Relaxed structures from a DFT study of the gas-phase reaction Hf(CH3O)(MeCp)2(CH3) + cyclo[NHSiH2NHSiH2] → Hf(NHSiH2NHSiH2CH3)(CH3O)(MeCp)2; second reactant: a molecular model of a silazane ring of two Si, surface modeled: silicon nitride

They can include metastable forms and fragments. Learned potentials proposed many of the starting structures.

A free molecule (14 C, 26 H, 1 Hf, 2 N, 1 O and 2 Si atoms, singlet), relaxed in ωB97X-D3(BJ):
46
pbc="F F F"
Hf 0.084 0.54 0.421
C -2.134 -0.414 3.061
H -2.18 -1.392 2.561
H -2.966 0.199 2.685
H -2.287 -0.567 4.142
C -0.815 0.254 2.811
C 0.448 -0.381 2.761
H 0.616 -1.453 2.875
C 1.449 0.614 2.561
H 2.522 0.44 2.481
C 0.804 1.858 2.453
H 1.291 2.819 2.301
C -0.601 1.635 2.573
H -1.379 2.398 2.542
C 2.564 2.939 -0.371
H 3.228 2.086 -0.163
H 3.026 3.533 -1.176
H 2.524 3.573 0.526
C 1.192 2.473 -0.777
C 0.916 1.491 -1.767
H 1.671 0.949 -2.334
C -0.482 1.351 -1.896
H -0.993 0.639 -2.544
C -1.093 2.251 -0.985
H -2.163 2.375 -0.823
C -0.06 2.95 -0.31
H -0.202 3.721 0.446
C -2.822 -0.634 -0.377
H -2.934 -0.078 -1.327
H -3.077 -1.69 -0.582
H -3.571 -0.24 0.336
O -1.534 -0.534 0.135
C -0.576 -3.556 -0.941
H -0.651 -2.798 -0.148
H 0.309 -4.185 -0.754
H -1.468 -4.202 -0.899
Si -0.463 -2.728 -2.604
H -1.671 -1.885 -2.847
H -0.464 -3.75 -3.693
N 0.978 -1.78 -2.698
H 1.235 -1.451 -3.618
Si 2.184 -1.555 -1.481
H 2.837 -2.845 -1.101
H 3.224 -0.725 -2.166
N 1.578 -0.863 -0.046
H 1.909 -1.384 0.756
